Relaxed structures from a DFT study of a Si dangling bond (backed by two O and one Si) near the interface of SiO2 on Si0.75Ge0.25(110) strained to Si

They can include metastable forms and reference structures, such as a clean host or a free molecule. Learned potentials proposed many of the starting structures, and made any amorphous part.

A reaction's end (FGe24H6O73Si128, net moment 1 μB), relaxed in r2SCAN:
232
Lattice="10.8886 0 0 0 11.5491 0 -0.1192 0.8476 31.2664" pbc="T T T"
Si 1.512 4.105 0.538
Si 1.494 0.326 0.613
Si 7.936 2.161 0.626
Si 7.97 6.08 0.622
Si 1.464 7.904 0.647
Si 2.866 6.044 0.673
Si 2.728 9.885 0.695
Si 6.635 0.215 0.846
Si 2.9 2.208 0.761
Si 6.687 4.136 0.828
Si 6.715 8.037 0.833
Si 8.078 9.936 0.802
Si 9.5 2.204 2.446
Si 0.024 4.123 2.448
Si 0.009 0.305 2.5
Si 9.5 6.027 2.454
Ge 0.02 7.953 2.566
Si 9.545 9.927 2.615
Si 4.034 6.051 2.705
Si 3.993 9.907 2.683
Si 5.35 0.251 2.774
Si 4.047 2.184 2.777
Ge 5.407 4.124 2.801
Ge 5.4 7.998 2.785
Si 1.244 0.272 4.534
Si 8.166 2.196 4.456
Si 1.29 4.161 4.481
Si 8.205 6.045 4.483
Si 6.79 0.292 4.607
Ge 2.618 2.201 4.636
Si 6.862 4.13 4.649
Si 2.673 6.048 4.595
Si 1.305 7.945 4.602
Ge 2.65 9.903 4.626
Ge 8.189 9.906 4.594
Si 6.83 7.948 4.661
Si 10.857 0.246 6.5
Ge 9.473 2.171 6.47
Si 5.477 4.145 6.546
Ge -0.015 4.152 6.485
Si 4.087 6.044 6.496
Si 9.502 6.089 6.454
Si -0.02 7.981 6.541
Si 5.464 0.26 6.551
Ge 4.082 2.209 6.579
Si 5.44 7.973 6.561
Si 4.088 9.9 6.552
Si 9.518 9.891 6.57
Ge 8.131 6.063 8.412
Ge 1.352 0.268 8.46
Si 6.798 0.267 8.48
Si 2.709 2.221 8.519
Si 8.134 2.191 8.459
Si 1.342 4.108 8.47
Si 6.782 4.103 8.483
Ge 2.725 6.051 8.465
Si 1.346 7.997 8.466
Si 6.756 8.006 8.515
Si 2.746 9.876 8.491
Si 8.153 9.899 8.487
Si 9.499 2.188 10.384
Si -0.002 4.088 10.4
Ge 5.426 4.125 10.449
Si 4.085 6.086 10.422
Ge 9.554 6.064 10.385
Si 0.028 8.021 10.421
Si 9.522 9.9 10.401
Si -0.025 11.82 10.427
Ge 5.415 11.816 10.437
Si 4.021 2.203 10.451
Si 5.438 7.987 10.471
Si 4.044 9.864 10.461
Si 8.144 2.193 12.313
Si 1.332 4.103 12.342
Ge 2.69 6.066 12.349
Si 1.356 11.805 12.347
Si 2.69 2.188 12.379
Si 6.794 4.097 12.402
Ge 8.147 6.054 12.369
Si 1.319 8.02 12.397
Si 6.754 7.991 12.429
Si 2.721 9.899 12.414
Ge 8.171 9.899 12.372
Si 6.787 11.834 12.392
Ge 9.533 2.22 14.245
Si 4.076 2.173 14.28
Si 5.439 4.075 14.321
Si 0.021 4.153 14.287
Ge 4.108 6.068 14.335
Si 9.542 6.061 14.29
Si -0.016 7.98 14.343
Ge 0.027 11.782 14.335
Si 5.433 11.825 14.316
Si 5.446 8.03 14.399
Si 4.048 9.916 14.388
Si 9.499 9.867 14.355
Si 1.471 4.092 16.143
Si 2.797 2.17 16.231
Ge 8.093 6.047 16.178
Si 8.094 9.918 16.238
Ge 8.219 2.201 16.267
Si 6.744 4.092 16.264
Si 2.728 6.037 16.27
Si 6.773 11.838 16.251
Si 1.384 11.851 16.308
Ge 1.29 7.971 16.367
Si 6.719 8.018 16.398
Si 2.72 9.914 16.376
Si 9.524 5.839 18.03
Si 0.225 4.145 18.074
Si 9.415 10.072 18.143
Si 4.108 2.18 18.19
Si 9.679 2.307 18.185
Si 5.442 4.102 18.238
Si 4.037 5.995 18.213
Si 0.027 11.839 18.238
Si 5.465 11.815 18.205
Si 10.482 7.972 18.302
Si 5.309 7.943 18.369
Si 4.037 9.98 18.366
H 8.941 7.87 18.723
O 8.612 5.415 19.335
H 3.177 2.162 19.359
O 8.642 2.685 19.412
O 1.067 4.319 19.495
O 8.546 10.271 19.524
O 6.387 4.049 19.597
O 3.087 6.017 19.562
O 0.902 11.587 19.609
O 6.391 11.781 19.57
O 6.116 7.666 19.799
O 3.198 10.318 19.759
Si 7.964 4.062 19.949
Si 1.903 5.351 20.431
Si 0.277 7.945 20.521
Si 7.421 10.922 20.47
Si 1.825 10.656 20.562
O 1.168 9.223 20.92
O 0.963 6.551 20.982
Si 6.145 8.202 21.322
O 6.69 9.724 21.277
F 9.82 8.1 21.355
O 8.253 4.1 21.511
O 8.067 11.936 21.545
O 2.502 4.555 21.689
O 4.663 8.238 21.998
O 1.975 11.444 21.953
O 7.016 7.224 22.293
O 3.066 2.119 22.57
O 4.944 3.983 22.594
Si 3.346 3.703 22.746
Si 7.681 0.833 23.049
Si 8.72 4.578 22.964
O 9.196 6.128 23.039
O 6.58 2.005 23.054
Si 2.084 0.975 23.153
O 9.964 3.688 23.455
Si 8.134 7.277 23.482
O 0.693 1.652 23.633
Si 6.071 3.418 23.629
Si 4.465 8.338 23.604
O 8.436 8.871 23.689
O 9.01 1.262 23.835
O 7.366 4.365 23.847
O 7.001 11.146 23.8
O 3.225 9.288 23.973
Si 10.21 2.268 24.196
O 4.119 6.864 24.206
O 2.918 4.058 24.277
O 5.835 8.904 24.268
Si 7.238 9.7 24.436
O 2.702 11.785 24.46
H 0.378 9.219 24.794
O 0.798 10.081 24.803
O 7.831 6.849 25.043
Si 2.397 10.27 24.961
O 5.326 3.288 25.07
Si 3.875 3.812 25.572
Si 3.606 6.712 25.741
O 10.155 2.534 25.801
O 2.004 6.987 25.835
O 7.598 9.926 25.996
O 10.293 7.163 26.115
O 9.087 4.883 26.328
O 3.979 5.248 26.321
Si 8.816 6.478 26.275
H 6.683 0.719 26.497
O 3.24 2.694 26.53
O 2.859 10.023 26.5
O 4.375 7.854 26.575
Si 0.809 7.042 26.919
Si 9.475 3.443 26.955
Si 6.767 10.9 27.008
O 5.3 10.29 27.19
Si 4.068 9.28 27.279
O 8.134 2.803 27.614
O 8.145 7.039 27.63
O 1.367 1.312 27.796
O 0.896 5.754 27.866
O 1.008 8.305 27.894
Si 2.642 2.283 27.958
O 10.475 3.596 28.224
O 7.467 10.888 28.466
O 9.859 12.034 28.547
O 2.173 3.628 28.738
O 9.677 9.432 28.71
O 3.737 1.485 28.848
Si 0.796 4.474 28.824
O 3.85 8.889 28.839
O 7.377 4.955 28.918
Si 7.455 3.356 28.979
Si 7.428 6.554 28.985
Si 0.531 12.128 28.963
O 5.933 2.836 29.063
O 5.923 7.155 29.073
Si 0.351 9.186 29.06
O 1.106 10.62 29.132
Si 8.93 10.818 29.097
Si 4.767 7.996 29.841
Si 4.806 2.065 29.912
O 8.309 2.913 30.298
O 8.321 6.983 30.283
O 0.651 1.337 30.393
O 0.551 4.895 30.367
O 0.473 8.516 30.525
O 3.788 6.985 30.648
O 8.876 10.91 30.705
O 5.523 0.906 30.78
H 3.555 10.748 30.823
O 4.009 3.057 30.913
O 5.515 9.009 30.854
H 5.591 5.032 30.98

A reaction's end (FGe24H6O73Si128, net moment 1 μB), relaxed in r2SCAN:
232
Lattice="10.8886 0 0 0 11.5491 0 -0.1192 0.8476 31.2664" pbc="T T T"
Si 1.488 0.332 0.625
Si 7.936 2.171 0.627
Si 1.513 4.111 0.553
Si 7.975 6.084 0.63
Si 2.871 6.051 0.679
Si 1.471 7.91 0.668
Si 2.73 9.894 0.705
Si 6.64 0.222 0.842
Si 2.898 2.212 0.772
Si 6.684 4.144 0.831
Si 8.08 9.937 0.821
Si 6.72 8.041 0.852
Si 9.498 2.212 2.448
Si 0.005 0.313 2.506
Si 0.022 4.129 2.454
Si 9.499 6.032 2.463
Ge 0.015 7.96 2.573
Si 9.544 9.935 2.628
Si 4.035 6.053 2.71
Si 3.993 9.915 2.688
Si 5.354 0.255 2.772
Si 4.048 2.187 2.782
Ge 5.406 4.127 2.807
Ge 5.395 8.002 2.793
Si 1.241 0.28 4.538
Si 8.165 2.2 4.461
Si 1.286 4.167 4.489
Si 8.201 6.052 4.495
Si 6.787 0.299 4.611
Ge 2.616 2.207 4.642
Si 2.669 6.053 4.601
Si 1.299 7.948 4.61
Ge 2.645 9.908 4.629
Ge 8.183 9.91 4.605
Si 6.861 4.134 4.656
Si 6.824 7.951 4.67
Si 10.852 0.251 6.505
Ge 9.471 2.178 6.478
Ge -0.018 4.16 6.495
Si 4.082 6.049 6.499
Si 9.496 6.095 6.463
Si -0.024 7.984 6.546
Si 5.458 0.263 6.557
Ge 4.08 2.217 6.588
Si 5.472 4.153 6.552
Si 5.432 7.976 6.566
Si 4.082 9.905 6.558
Si 9.515 9.896 6.581
Ge 8.124 6.071 8.424
Ge 1.345 0.275 8.466
Si 6.791 0.271 8.487
Si 2.702 2.228 8.527
Si 8.125 2.198 8.465
Si 1.334 4.114 8.477
Si 6.776 4.111 8.488
Ge 2.716 6.058 8.471
Si 1.338 8.008 8.473
Si 6.748 8.018 8.517
Si 2.74 9.884 8.494
Si 8.149 9.906 8.495
Si 9.491 2.194 10.388
Si -0.012 4.09 10.406
Si 4.08 6.097 10.431
Ge 9.552 6.073 10.401
Si 0.021 8.029 10.434
Si 9.518 9.909 10.405
Si -0.032 11.828 10.431
Ge 5.407 11.822 10.442
Si 4.014 2.208 10.458
Ge 5.414 4.131 10.452
Si 5.429 7.997 10.47
Si 4.036 9.872 10.457
Si 8.132 2.198 12.316
Si 1.322 4.111 12.346
Si 1.35 11.811 12.349
Si 2.682 2.194 12.389
Si 6.783 4.104 12.405
Ge 2.678 6.074 12.353
Ge 8.136 6.062 12.384
Si 1.306 8.026 12.407
Si 6.741 7.997 12.423
Si 2.712 9.901 12.411
Ge 8.158 9.905 12.376
Si 6.773 11.845 12.403
Ge 9.53 2.228 14.241
Si 4.062 2.183 14.3
Si 5.426 4.085 14.324
Si 0.012 4.164 14.291
Ge 4.097 6.076 14.332
Si 9.534 6.07 14.303
Si -0.033 7.99 14.35
Ge 0.018 11.786 14.339
Si 5.419 11.832 14.335
Si 5.424 8.042 14.382
Si 4.03 9.927 14.39
Si 9.486 9.876 14.363
Si 1.451 4.107 16.155
Ge 8.085 6.059 16.201
Si 8.077 9.92 16.244
Si 2.775 2.179 16.252
Ge 8.21 2.21 16.261
Si 6.738 4.102 16.261
Si 2.72 6.043 16.273
Si 6.763 11.842 16.266
Si 1.36 11.857 16.32
Ge 1.298 7.984 16.374
Si 6.7 8.027 16.37
Si 2.71 9.93 16.375
Si 0.19 4.198 18.076
Si 9.506 5.927 18.072
Si 9.414 9.998 18.138
Si 4.097 2.186 18.206
Si 9.675 2.327 18.167
Si 5.423 4.114 18.221
Si 4.022 6.006 18.21
Si -0.014 11.821 18.238
Si 5.447 11.811 18.208
Si 5.296 7.956 18.322
Si 10.622 7.982 18.257
Si 4.014 9.983 18.353
H 3.185 2.171 19.391
O 8.618 2.719 19.387
O 8.605 5.478 19.397
O 1.044 4.352 19.509
O 8.525 10.171 19.535
O 6.367 4.095 19.591
O 3.1 6.029 19.589
O 0.866 11.579 19.623
O 6.363 11.733 19.601
O 6.136 7.697 19.764
O 3.179 10.296 19.77
Si 7.944 4.093 19.918
Si 1.9 5.368 20.433
Si 7.423 10.883 20.449
Si 0.323 7.964 20.496
Si 1.813 10.665 20.558
O 0.974 6.572 21.018
O 1.144 9.255 20.998
F 9.824 8.12 21.334
Si 6.147 8.188 21.28
O 6.761 9.686 21.351
O 8.204 4.061 21.5
O 8.098 11.888 21.538
O 2.495 4.567 21.701
O 1.987 11.467 21.947
O 4.681 8.203 21.984
O 7.036 7.204 22.266
O 3.08 2.135 22.591
O 4.953 3.989 22.594
Si 3.347 3.721 22.746
H 8.841 9.279 22.788
Si 8.717 4.507 22.93
Si 7.704 0.838 23.019
O 9.223 6.06 23.014
Si 2.102 0.979 23.149
O 6.617 2.013 23.059
O 9.95 3.62 23.422
Si 8.127 7.145 23.438
Si 6.072 3.423 23.627
Si 4.469 8.299 23.582
O 8.495 8.865 23.603
O 0.708 1.63 23.664
O 9.032 1.193 23.841
O 7.367 4.385 23.847
O 7.006 11.129 23.755
O 3.296 9.304 23.977
Si 10.217 2.229 24.206
O 4.125 6.84 24.2
O 5.892 8.82 24.226
O 2.934 4.077 24.282
Si 7.18 9.723 24.446
O 2.722 11.777 24.449
O 0.838 10.025 24.776
O 7.897 6.957 25.026
Si 2.431 10.269 24.958
O 5.334 3.274 25.066
H 0.441 9.208 25.088
Si 3.883 3.803 25.576
Si 3.623 6.696 25.746
O 10.127 2.54 25.796
O 2.024 6.973 25.84
O 7.658 9.897 25.957
O 10.323 7.196 26.127
O 9.091 4.911 26.294
O 4.011 5.239 26.325
Si 8.851 6.508 26.293
O 3.237 2.686 26.52
O 4.398 7.855 26.55
O 2.882 10.022 26.495
H 6.797 12.241 26.485
Si 0.841 7.046 26.941
Si 9.461 3.464 26.951
Si 6.823 10.876 27.005
O 5.344 10.279 27.075
Si 4.103 9.282 27.261
O 8.118 2.829 27.597
O 8.137 7.064 27.617
O 1.356 1.318 27.79
O 0.895 5.762 27.879
O 1.055 8.323 27.886
Si 2.638 2.281 27.957
O 10.466 3.62 28.207
O 7.492 10.808 28.46
O 9.856 12.017 28.55
O 2.169 3.634 28.718
O 9.715 9.415 28.698
O 3.741 1.485 28.835
Si 0.794 4.474 28.837
O 3.904 8.929 28.82
O 7.38 4.974 28.879
O 5.916 2.859 29.042
Si 7.44 3.374 28.976
Si 7.426 6.569 28.989
Si 0.531 12.133 28.971
O 5.922 7.169 29.054
Si 0.39 9.188 29.069
O 1.124 10.63 29.122
Si 8.955 10.785 29.116
Si 4.781 8.014 29.848
Si 4.803 2.075 29.91
O 8.298 2.929 30.283
O 8.321 6.995 30.276
O 0.651 1.346 30.39
O 0.55 4.889 30.372
O 0.507 8.511 30.52
O 3.772 7.017 30.627
O 8.881 10.878 30.712
O 5.542 0.918 30.757
H 3.545 10.756 30.82
O 3.994 3.058 30.9
O 5.538 9.019 30.851
H 5.598 5.042 30.971

A reaction's end (FGe24H6O73Si128, net moment 1 μB), relaxed in r2SCAN under constraints:
232
Lattice="10.8886 0 0 0 11.5491 0 -0.1192 0.8476 31.2664" pbc="T T T"
Si 1.516 4.113 0.549
Si 1.49 0.333 0.623
Si 7.938 2.173 0.626
Si 7.979 6.085 0.621
Si 2.875 6.054 0.674
Si 1.472 7.911 0.666
Si 2.732 9.895 0.703
Si 6.643 0.223 0.843
Si 2.9 2.213 0.769
Si 6.687 4.147 0.827
Si 6.723 8.041 0.849
Si 8.083 9.938 0.817
Si 9.499 2.215 2.447
Si 0.007 0.316 2.505
Si 0.024 4.132 2.452
Si 9.5 6.034 2.459
Ge 0.017 7.962 2.571
Si 9.546 9.937 2.624
Si 4.036 6.054 2.706
Si 3.995 9.916 2.686
Si 5.354 0.257 2.771
Si 4.049 2.19 2.78
Ge 5.408 4.13 2.803
Ge 5.397 8.003 2.79
Si 1.242 0.282 4.537
Si 8.166 2.203 4.46
Si 1.286 4.17 4.488
Si 8.202 6.054 4.491
Si 6.787 0.302 4.611
Ge 2.617 2.21 4.64
Si 2.67 6.056 4.598
Si 1.3 7.95 4.608
Ge 2.646 9.91 4.627
Ge 8.184 9.913 4.602
Si 6.86 4.137 4.655
Si 6.824 7.954 4.669
Si 10.852 0.253 6.504
Ge 9.47 2.18 6.477
Ge -0.02 4.163 6.493
Si 4.08 6.051 6.499
Si 9.495 6.098 6.462
Si -0.025 7.986 6.543
Si 5.457 0.266 6.556
Ge 4.078 2.22 6.587
Si 5.471 4.156 6.551
Si 5.431 7.979 6.564
Si 4.081 9.907 6.557
Si 9.514 9.898 6.578
Ge 8.123 6.073 8.424
Ge 1.342 0.277 8.466
Si 6.789 0.273 8.487
Si 2.699 2.23 8.526
Si 8.123 2.2 8.465
Si 1.331 4.116 8.478
Si 6.774 4.114 8.488
Ge 2.713 6.06 8.47
Si 1.335 8.01 8.471
Si 6.746 8.019 8.517
Si 2.738 9.886 8.493
Si 8.146 9.908 8.493
Si 9.487 2.196 10.39
Si -0.015 4.093 10.407
Si 4.075 6.098 10.432
Ge 9.548 6.075 10.402
Si 0.019 8.032 10.432
Si 9.514 9.911 10.405
Si -0.035 11.83 10.432
Ge 5.402 11.824 10.442
Si 4.009 2.21 10.458
Ge 5.411 4.133 10.453
Si 5.425 7.999 10.471
Si 4.031 9.874 10.457
Si 8.127 2.2 12.317
Si 1.319 4.113 12.348
Si 2.678 2.196 12.389
Si 6.777 4.105 12.408
Ge 2.674 6.076 12.354
Ge 8.131 6.064 12.386
Si 1.301 8.027 12.405
Si 6.736 7.999 12.425
Si 2.708 9.902 12.412
Ge 8.152 9.908 12.374
Si 1.346 11.812 12.351
Si 6.766 11.847 12.404
Ge 9.526 2.23 14.242
Si 4.056 2.184 14.302
Si 5.42 4.088 14.33
Si 0.008 4.166 14.295
Ge 4.087 6.078 14.339
Si 9.528 6.07 14.306
Si -0.039 7.99 14.344
Ge 0.014 11.786 14.341
Si 5.413 11.833 14.338
Si 5.419 8.042 14.385
Si 4.023 9.926 14.393
Si 9.482 9.877 14.357
Si 1.441 4.109 16.162
Ge 8.084 6.06 16.208
Si 8.075 9.919 16.237
Si 2.765 2.181 16.252
Ge 8.206 2.212 16.26
Si 6.731 4.105 16.27
Si 2.711 6.045 16.281
Si 6.763 11.843 16.267
Si 1.355 11.856 16.322
Ge 1.286 7.987 16.376
Si 6.696 8.026 16.373
Si 2.706 9.931 16.38
Si 0.183 4.192 18.088
Si 9.495 5.916 18.088
Si 9.399 10.01 18.141
Si 4.087 2.187 18.202
Si 9.667 2.323 18.171
Si 5.41 4.116 18.229
Si 4.011 6.011 18.219
Si -0.017 11.821 18.241
Si 5.446 11.819 18.209
Si 5.296 7.956 18.33
Si 10.588 7.984 18.259
Si 4.02 9.988 18.352
H 3.177 2.165 19.39
O 8.601 2.708 19.382
O 8.588 5.463 19.404
O 1.033 4.345 19.525
O 8.488 10.193 19.511
O 6.351 4.085 19.6
O 3.075 6.04 19.593
O 0.861 11.573 19.626
O 6.344 11.756 19.609
O 6.141 7.691 19.762
O 3.193 10.319 19.769
Si 7.929 4.078 19.928
Si 1.891 5.361 20.444
Si 0.398 7.972 20.452
Si 7.403 10.894 20.452
Si 1.829 10.681 20.559
O 0.953 6.572 21.028
O 1.187 9.25 20.997
Si 6.157 8.184 21.281
O 6.729 9.698 21.338
O 8.198 4.036 21.505
F 9.674 8.285 21.513
O 8.088 11.898 21.532
O 2.493 4.576 21.714
O 1.991 11.473 21.95
O 4.688 8.184 21.983
O 7.046 7.202 22.262
O 3.073 2.141 22.595
O 4.953 3.989 22.602
Si 3.348 3.725 22.757
H 8.963 9.182 22.777
Si 8.718 4.494 22.932
Si 7.698 0.833 23.019
O 9.234 6.039 22.995
O 6.606 2.004 23.064
Si 2.104 0.98 23.158
O 9.955 3.608 23.421
Si 8.164 7.154 23.413
Si 6.073 3.416 23.634
Si 4.491 8.291 23.583
O 8.514 8.862 23.605
O 0.707 1.618 23.673
O 9.027 1.188 23.841
O 7.004 11.122 23.75
O 7.373 4.368 23.854
O 3.321 9.303 23.976
Si 10.213 2.219 24.209
O 4.135 6.836 24.205
O 5.915 8.81 24.221
O 2.933 4.08 24.292
Si 7.209 9.713 24.427
O 2.733 11.775 24.451
O 0.856 10.013 24.761
O 7.917 6.935 25.002
H 0.469 9.172 25.013
Si 2.446 10.263 24.952
O 5.333 3.272 25.073
Si 3.885 3.804 25.584
Si 3.63 6.697 25.75
O 10.127 2.529 25.799
O 2.031 6.977 25.841
O 7.672 9.894 25.945
O 10.33 7.189 26.125
O 9.099 4.904 26.294
O 4.013 5.24 26.334
Si 8.856 6.501 26.278
O 3.238 2.686 26.526
O 2.888 10.02 26.493
H 6.808 12.239 26.469
O 4.407 7.853 26.554
Si 0.846 7.044 26.94
Si 9.465 3.459 26.951
Si 6.834 10.873 26.986
O 5.353 10.28 27.064
Si 4.112 9.284 27.256
O 8.121 2.827 27.599
O 8.137 7.057 27.602
O 1.36 1.315 27.792
O 0.905 5.756 27.875
O 1.058 8.317 27.892
Si 2.64 2.278 27.962
O 10.47 3.615 28.208
O 7.496 10.808 28.447
O 9.859 12.015 28.547
O 2.171 3.628 28.727
O 9.716 9.412 28.697
O 3.743 1.482 28.839
Si 0.797 4.472 28.835
O 3.912 8.936 28.818
O 7.381 4.973 28.88
O 5.919 2.858 29.044
Si 7.443 3.374 28.975
Si 7.431 6.57 28.978
Si 0.532 12.13 28.97
O 5.928 7.172 29.052
Si 0.39 9.185 29.068
O 1.125 10.627 29.125
Si 8.954 10.784 29.108
Si 4.786 8.018 29.844
Si 4.807 2.073 29.911
O 8.3 2.93 30.284
O 8.325 6.996 30.268
O 0.65 1.344 30.39
O 0.551 4.892 30.371
O 0.505 8.511 30.522
O 3.777 7.021 30.623
O 8.878 10.879 30.705
O 5.545 0.917 30.76
H 3.547 10.757 30.82
O 4 3.058 30.903
O 5.541 9.022 30.85
H 5.599 5.043 30.969

A reaction's end (FGe24H6O73Si128, net moment 1 μB), relaxed in r2SCAN:
232
Lattice="10.8886 0 0 0 11.5491 0 -0.1192 0.8476 31.2664" pbc="T T T"
Si 1.511 4.102 0.537
Si 1.496 0.327 0.611
Si 7.937 2.162 0.625
Si 7.972 6.081 0.623
Si 1.466 7.904 0.647
Si 2.866 6.042 0.672
Si 2.729 9.886 0.695
Si 6.636 0.217 0.845
Si 2.902 2.208 0.762
Si 6.688 4.137 0.828
Si 6.717 8.038 0.834
Si 8.079 9.938 0.8
Si 9.5 2.205 2.447
Si 0.023 4.123 2.448
Si 0.009 0.307 2.499
Si 9.5 6.028 2.456
Ge 0.02 7.954 2.565
Si 9.545 9.928 2.614
Si 4.032 6.051 2.705
Si 3.992 9.908 2.684
Si 5.351 0.252 2.774
Si 4.048 2.185 2.778
Ge 5.406 4.126 2.801
Ge 5.399 7.998 2.785
Si 1.243 0.274 4.535
Si 8.165 2.196 4.456
Si 1.289 4.162 4.481
Si 8.204 6.046 4.485
Si 6.788 0.293 4.608
Ge 2.617 2.202 4.637
Si 6.86 4.131 4.65
Si 2.672 6.049 4.596
Si 1.303 7.946 4.604
Ge 2.648 9.904 4.626
Ge 8.188 9.907 4.593
Si 6.828 7.949 4.662
Si 10.855 0.248 6.501
Ge 9.47 2.172 6.471
Si 5.474 4.147 6.547
Ge -0.017 4.153 6.486
Si 4.084 6.045 6.497
Si 9.5 6.09 6.457
Si -0.023 7.982 6.543
Si 5.461 0.26 6.551
Ge 4.08 2.211 6.583
Si 5.437 7.974 6.561
Si 4.085 9.901 6.553
Si 9.515 9.892 6.571
Ge 8.128 6.064 8.415
Ge 1.348 0.27 8.463
Si 6.794 0.268 8.481
Si 2.705 2.223 8.523
Si 8.13 2.192 8.459
Si 1.338 4.109 8.471
Si 6.778 4.105 8.485
Ge 2.721 6.052 8.466
Si 1.341 7.998 8.47
Si 6.753 8.008 8.515
Si 2.741 9.877 8.492
Si 8.149 9.9 8.489
Si 9.493 2.19 10.386
Si -0.008 4.089 10.401
Si 4.081 6.087 10.423
Ge 9.547 6.065 10.392
Si 0.022 8.021 10.426
Si 9.517 9.902 10.405
Si -0.03 11.823 10.43
Ge 5.41 11.818 10.437
Si 4.016 2.205 10.457
Ge 5.422 4.127 10.452
Si 5.434 7.989 10.47
Si 4.04 9.866 10.461
Si 8.138 2.195 12.316
Si 1.325 4.105 12.343
Ge 2.683 6.067 12.347
Si 2.684 2.191 12.387
Si 6.787 4.098 12.407
Ge 8.14 6.056 12.379
Si 1.314 8.022 12.401
Si 6.748 7.995 12.428
Si 2.714 9.903 12.411
Ge 8.166 9.902 12.377
Si 1.349 11.808 12.352
Si 6.78 11.837 12.395
Ge 9.528 2.221 14.247
Si 4.062 2.176 14.297
Si 5.432 4.076 14.328
Si 0.015 4.157 14.289
Ge 4.104 6.069 14.33
Si 9.534 6.066 14.304
Si -0.022 7.983 14.349
Ge 0.022 11.784 14.342
Si 5.425 11.83 14.319
Si 5.432 8.035 14.39
Si 4.038 9.922 14.383
Si 9.492 9.868 14.364
Si 1.458 4.103 16.15
Ge 8.086 6.056 16.197
Si 8.085 9.912 16.248
Si 6.769 11.835 16.247
Si 2.78 2.173 16.253
Ge 8.214 2.199 16.269
Si 6.746 4.093 16.267
Si 2.733 6.037 16.266
Si 1.36 11.852 16.331
Ge 1.311 7.976 16.36
Si 6.7 8.021 16.384
Si 2.718 9.926 16.372
Si 0.195 4.193 18.072
Si 9.518 5.934 18.062
Si 4.113 2.183 18.204
Si 9.673 2.326 18.186
Si 5.445 4.109 18.237
Si 4.04 5.994 18.206
Si 10.649 7.982 18.235
Si 9.407 9.988 18.163
Si 5.464 11.81 18.199
Si -0.021 11.813 18.262
Si 5.301 7.947 18.366
Si 4.026 9.983 18.364
H 3.192 2.163 19.38
O 8.633 2.749 19.396
O 8.598 5.498 19.363
O 1.058 4.329 19.488
O 8.51 10.147 19.536
O 6.416 11.755 19.543
O 6.385 4.099 19.6
O 3.104 5.995 19.564
O 0.867 11.569 19.629
O 3.174 10.316 19.749
O 6.113 7.676 19.796
Si 7.963 4.123 19.947
Si 1.917 5.336 20.429
Si 0.345 7.937 20.48
Si 7.417 10.882 20.463
Si 1.816 10.657 20.575
O 0.999 6.547 20.993
O 1.174 9.225 20.975
F 9.811 8.044 21.191
Si 6.127 8.196 21.325
O 6.653 9.726 21.3
O 8.26 4.127 21.509
O 8.069 11.92 21.514
O 2.508 4.525 21.681
O 4.642 8.22 21.995
O 2 11.463 21.951
O 7.001 7.219 22.296
H 10.245 10.605 22.506
O 3.104 2.114 22.598
O 4.96 3.998 22.591
Si 3.365 3.703 22.749
Si 7.695 0.84 23.016
O 6.595 2.015 23.021
Si 8.734 4.595 22.962
O 9.199 6.149 23.038
Si 2.1 0.98 23.162
O 9.985 3.712 23.447
Si 8.123 7.281 23.482
O 0.712 1.672 23.63
Si 6.088 3.421 23.619
Si 4.455 8.338 23.602
O 8.426 8.875 23.675
O 9.026 1.285 23.79
O 7.385 4.364 23.85
O 7.019 11.164 23.789
O 3.209 9.279 23.973
Si 10.222 2.286 24.179
O 4.127 6.864 24.213
O 5.824 8.928 24.25
O 2.935 4.071 24.277
Si 7.233 9.713 24.42
O 2.696 11.777 24.471
H 0.373 9.209 24.802
O 0.791 10.072 24.831
O 7.829 6.856 25.045
Si 2.391 10.262 24.969
O 5.34 3.28 25.059
Si 3.894 3.811 25.568
Si 3.618 6.707 25.748
O 10.146 2.538 25.786
O 2.015 6.977 25.845
O 7.59 9.93 25.983
O 10.299 7.166 26.111
O 9.089 4.889 26.327
O 4.003 5.245 26.323
Si 8.819 6.484 26.274
H 6.677 0.721 26.491
O 3.254 2.694 26.524
O 2.864 10.017 26.504
O 4.386 7.853 26.579
Si 9.475 3.445 26.948
Si 0.812 7.042 26.921
Si 6.767 10.903 27.002
O 5.303 10.291 27.197
Si 4.074 9.278 27.283
O 8.135 2.806 27.61
O 8.151 7.044 27.631
O 1.374 1.313 27.791
O 0.888 5.759 27.873
O 1.012 8.308 27.893
Si 2.649 2.286 27.951
O 10.479 3.591 28.214
O 7.475 10.892 28.456
O 9.865 12.038 28.544
O 2.177 3.632 28.728
O 9.682 9.436 28.707
O 3.742 1.488 28.845
Si 0.796 4.47 28.821
O 3.852 8.885 28.843
O 7.384 4.957 28.917
Si 7.459 3.358 28.977
Si 7.434 6.557 28.986
Si 0.538 12.131 28.959
O 5.936 2.842 29.064
O 5.928 7.155 29.075
Si 0.356 9.189 29.058
O 1.111 10.622 29.129
Si 8.935 10.822 29.093
Si 4.77 7.994 29.843
Si 4.809 2.068 29.911
O 8.312 2.914 30.297
O 8.326 6.986 30.285
O 0.659 1.341 30.389
O 0.55 4.883 30.367
O 0.475 8.52 30.523
O 3.792 6.982 30.65
O 8.875 10.914 30.701
O 5.526 0.909 30.778
H 3.557 10.749 30.824
O 4.01 3.058 30.912
O 5.517 9.009 30.855
H 5.594 5.033 30.978
